Relaxed crystal structures

BaTi5O11 (P21/c), relaxed in r2SCAN:
{"group": "P2_1/c", "cell": {"a": 7.545, "b": 14.091, "c": 9.939, "beta": 130.28}, "sites": [["Ba", "4e", 0.0344, 0.0823, 0.2346], ["Ti", "4e", 0.0239, 0.661, 0.6559], ["Ti", "4e", 0.2395, 0.1758, 0.6894], ["Ti", "4e", 0.295, 0.6611, 0.0512], ["Ti", "4e", 0.4764, 0.5095, 0.7314], ["Ti", "4e", 0.4906, 0.1743, 0.07], ["O", "4e", 0.0195, 0.6037, 0.84], ["O", "4e", 0.0123, 0.7477, 0.0063], ["O", "4e", 0.2114, 0.5716, 0.6713], ["O", "4e", 0.2346, 0.2394, 0.8709], ["O", "4e", 0.2474, 0.0871, 0.0254], ["O", "4e", 0.2666, 0.7412, 0.8749], ["O", "4e", 0.2809, 0.0833, 0.5835], ["O", "4e", 0.2991, 0.5909, 0.2281], ["O", "4e", 0.4799, 0.2412, 0.2428], ["O", "4e", 0.4988, 0.0979, 0.9119], ["O", "4e", 0.5063, 0.5745, 0.1065]]}

Ba8Hf3Sb4O24 (Pm-3m), relaxed in r2SCAN:
{"group": "Pm-3m", "cell": {"a": 8.273}, "sites": [["Ba", "8g", 0.2359, 0.2359, 0.2359], ["Hf", "3c", 0, 0.5, 0.5], ["Sb", "3d", 0.5, 0, 0], ["Sb", "1b", 0.5, 0.5, 0.5], ["O", "6e", 0.2712, 0, 0], ["O", "12h", 0.2489, 0.5, 0], ["O", "6f", 0.2559, 0.5, 0.5]]}

Ba8Hf3Sb4O24 (Cmmm), relaxed in r2SCAN:
{"group": "Cmmm", "cell": {"a": 11.714, "b": 16.621, "c": 5.834}, "sites": [["Ba", "4j", 0, 0.11, 0.5], ["Ba", "4j", 0, 0.3727, 0.5], ["Ba", "8p", 0.2268, 0.1176, 0], ["Hf", "2b", 0.5, 0, 0], ["Hf", "4f", 0.25, 0.25, 0.5], ["Sb", "4h", 0.2544, 0, 0.5], ["Sb", "4i", 0, 0.2539, 0], ["O", "8o", 0.1406, 0, 0.2646], ["O", "8o", 0.3783, 0, 0.2588], ["O", "16r", 0.123, 0.2544, 0.2472], ["O", "4i", 0, 0.1395, 0], ["O", "4i", 0, 0.374, 0], ["O", "8q", 0.2544, 0.1243, 0.5]]}

Ba8Sn3Sb4O24 (Cmmm), relaxed in r2SCAN:
{"group": "Cmmm", "cell": {"a": 11.681, "b": 16.552, "c": 5.816}, "sites": [["Ba", "4j", 0, 0.1115, 0.5], ["Ba", "4j", 0, 0.3725, 0.5], ["Ba", "8p", 0.2295, 0.1188, 0], ["Sn", "2b", 0.5, 0, 0], ["Sn", "4f", 0.25, 0.25, 0.5], ["Sb", "4h", 0.2543, 0, 0.5], ["Sb", "4i", 0, 0.2536, 0], ["O", "8o", 0.1412, 0, 0.2638], ["O", "8o", 0.3789, 0, 0.2574], ["O", "16r", 0.1233, 0.2539, 0.2478], ["O", "4i", 0, 0.1391, 0], ["O", "4i", 0, 0.3737, 0], ["O", "8q", 0.2537, 0.125, 0.5]]}

Ba6Sc2Te3O18 (Immm), relaxed in r2SCAN:
{"group": "Immm", "cell": {"a": 17.545, "b": 8.215, "c": 5.818}, "sites": [["Ba", "4h", 0, 0.2268, 0.5], ["Ba", "8n", 0.1588, 0.2391, 0], ["Sc", "4e", 0.335, 0, 0], ["Te", "4f", 0.3266, 0.5, 0], ["Te", "2d", 0.5, 0, 0.5], ["O", "8m", 0.0975, 0, 0.2707], ["O", "8m", 0.252, 0, 0.265], ["O", "8m", 0.4202, 0, 0.2568], ["O", "4g", 0, 0.2732, 0], ["O", "8n", 0.3269, 0.2585, 0]]}

Ba6Al2Te3O18 (Immm), relaxed in r2SCAN:
{"group": "Immm", "cell": {"a": 17.211, "b": 8.007, "c": 5.688}, "sites": [["Ba", "4h", 0, 0.2309, 0.5], ["Ba", "8n", 0.1611, 0.2421, 0], ["Al", "4e", 0.3359, 0, 0], ["Te", "4f", 0.325, 0.5, 0], ["Te", "2d", 0.5, 0, 0.5], ["O", "8m", 0.098, 0, 0.2678], ["O", "8m", 0.2554, 0, 0.2569], ["O", "8m", 0.4174, 0, 0.2456], ["O", "4g", 0, 0.2697, 0], ["O", "8n", 0.3271, 0.247, 0]]}

Ba6Ti3Te2O18 (Immm), relaxed in r2SCAN:
{"group": "Immm", "cell": {"a": 17.395, "b": 8.08, "c": 5.772}, "sites": [["Ba", "4h", 0, 0.2289, 0.5], ["Ba", "8n", 0.157, 0.2412, 0], ["Ti", "4e", 0.3423, 0, 0], ["Te", "4f", 0.3251, 0.5, 0], ["Ti", "2d", 0.5, 0, 0.5], ["O", "8m", 0.098, 0, 0.2721], ["O", "8m", 0.2527, 0, 0.2628], ["O", "8m", 0.4139, 0, 0.2362], ["O", "4g", 0, 0.2757, 0], ["O", "8n", 0.3267, 0.2486, 0]]}

Ba6Ti3Te2O18 (Imm2), relaxed in r2SCAN:
{"group": "Imm2", "cell": {"a": 7.958, "b": 17.695, "c": 5.95}, "sites": [["Ba", "4c", 0.2666, 0, 0], ["Ba", "8e", 0.2433, 0.3442, 0.0337], ["Ti", "2a", 0, 0, 0.4512], ["Ti", "4d", 0, 0.1653, 1.0247], ["Te", "4d", 0, 0.3252, 0.5426], ["O", "4c", 0.2081, 0, 0.5633], ["O", "4d", 0, 0.0854, 0.2621], ["O", "4d", 0, 0.0983, 0.8129], ["O", "4d", 0, 0.2458, 0.3256], ["O", "4d", 0, 0.2527, 0.7939], ["O", "4d", 0, 0.3989, 0.3116], ["O", "4d", 0, 0.4038, 0.7554], ["O", "8e", 0.2493, 0.1766, 0.0464]]}

Ba8Hf3Ta4O24 (Cmmm), relaxed in r2SCAN:
{"group": "Cmmm", "cell": {"a": 11.726, "b": 16.639, "c": 5.848}, "sites": [["Ba", "4j", 0, 0.112, 0.5], ["Ba", "4j", 0, 0.3758, 0.5], ["Ba", "8p", 0.2327, 0.1173, 0], ["Hf", "2b", 0.5, 0, 0], ["Hf", "4f", 0.25, 0.25, 0.5], ["Ta", "4h", 0.2499, 0, 0.5], ["Ta", "4i", 0, 0.2514, 0], ["O", "8o", 0.1399, 0, 0.2674], ["O", "8o", 0.3772, 0, 0.2557], ["O", "16r", 0.1229, 0.2528, 0.2463], ["O", "4i", 0, 0.1397, 0], ["O", "4i", 0, 0.3747, 0], ["O", "8q", 0.2523, 0.1238, 0.5]]}

Ba8Hf3Ta4O24 (P-3m1), relaxed in r2SCAN:
{"group": "P-3m1", "cell": {"a": 5.845, "c": 19.051}, "sites": [["Ba", "2d", "1/3", "2/3", 0.9363], ["Ba", "2c", 0, 0, 0.1908], ["Ba", "2d", "1/3", "2/3", 0.3223], ["Ba", "2d", "1/3", "2/3", 0.5422], ["Hf", "1a", 0, 0, 0], ["Hf", "2d", "1/3", "2/3", 0.1275], ["Ta", "2d", "1/3", "2/3", 0.745], ["Ta", "2c", 0, 0, 0.3848], ["O", "6i", 0.1673, 0.8327, 0.0636], ["O", "6i", 0.5055, 0.4945, 0.1893], ["O", "6i", 0.8316, 0.1684, 0.3086], ["O", "6i", 0.1626, 0.8374, 0.4295]]}

Ba8Hf3Ta4O24 (I4/mmm), relaxed in r2SCAN:
{"group": "I4/mmm", "cell": {"a": 8.259, "c": 16.664}, "sites": [["Ba", "16m", 0.233, 0.233, 0.3829], ["Hf", "2a", 0, 0, 0], ["Hf", "4d", 0, 0.5, 0.25], ["Ta", "4c", 0, 0.5, 0], ["Ta", "4e", 0, 0, 0.2436], ["O", "4e", 0, 0, 0.123], ["O", "4e", 0, 0, 0.3565], ["O", "8g", 0, 0.5, 0.1234], ["O", "8i", 0.2542, 0, 0], ["O", "8j", 0.2313, 0.5, 0], ["O", "16n", 0, 0.2462, 0.2444]]}

Ba6Ti3Te2O18 (R-3m), relaxed in r2SCAN:
{"group": "R-3m", "cell": {"a": 5.687, "c": 42.098}, "sites": [["Ba", "6c", 0, 0, 0.3604], ["Ba", "6c", 0, 0, 0.0841], ["Ba", "6c", 0, 0, 0.1868], ["Ti", "3a", 0, 0, 0], ["Ti", "6c", 0, 0, 0.2791], ["Te", "6c", 0, 0, 0.4445], ["O", "18h", 0.8322, 0.1678, 0.0272], ["O", "18h", 0.497, 0.503, 0.0812], ["O", "18h", 0.1702, 0.8298, 0.1336]]}

Ba6Ti3Te2O18 (Cm), relaxed in r2SCAN:
{"group": "Cm", "cell": {"a": 9.977, "b": 5.686, "c": 14.482, "beta": 103.94}, "sites": [["Ba", "2a", 0.3603, 0, 0.081], ["Ba", "2a", 0.6399, 0, 0.9177], ["Ba", "2a", 0.0798, 0, 0.2532], ["Ba", "2a", 0.913, 0, 0.7465], ["Ba", "2a", 0.809, 0, 0.44], ["Ba", "2a", 0.1829, 0, 0.5606], ["Ti", "2a", 0.0112, 0, 0.0005], ["Ti", "2a", 0.7268, 0, 0.1641], ["Ti", "2a", 0.2884, 0, 0.8361], ["Te", "2a", 0.4407, 0, 0.3348], ["Te", "2a", 0.5545, 0, 0.6648], ["O", "2a", 0.8435, 0, 0.085], ["O", "2a", 0.127, 0, 0.9204], ["O", "4b", 0.0998, 0.2473, 0.0806], ["O", "4b", 0.8781, 0.257, 0.9163], ["O", "2a", 0.5613, 0, 0.2453], ["O", "2a", 0.41, 0, 0.7558], ["O", "4b", 0.8215, 0.2512, 0.244], ["O", "4b", 0.1573, 0.259, 0.7547], ["O", "2a", 0.2999, 0, 0.3997], ["O", "2a", 0.6911, 0, 0.5969], ["O", "4b", 0.0411, 0.2521, 0.4022], ["O", "4b", 0.9454, 0.2581, 0.5985]]}
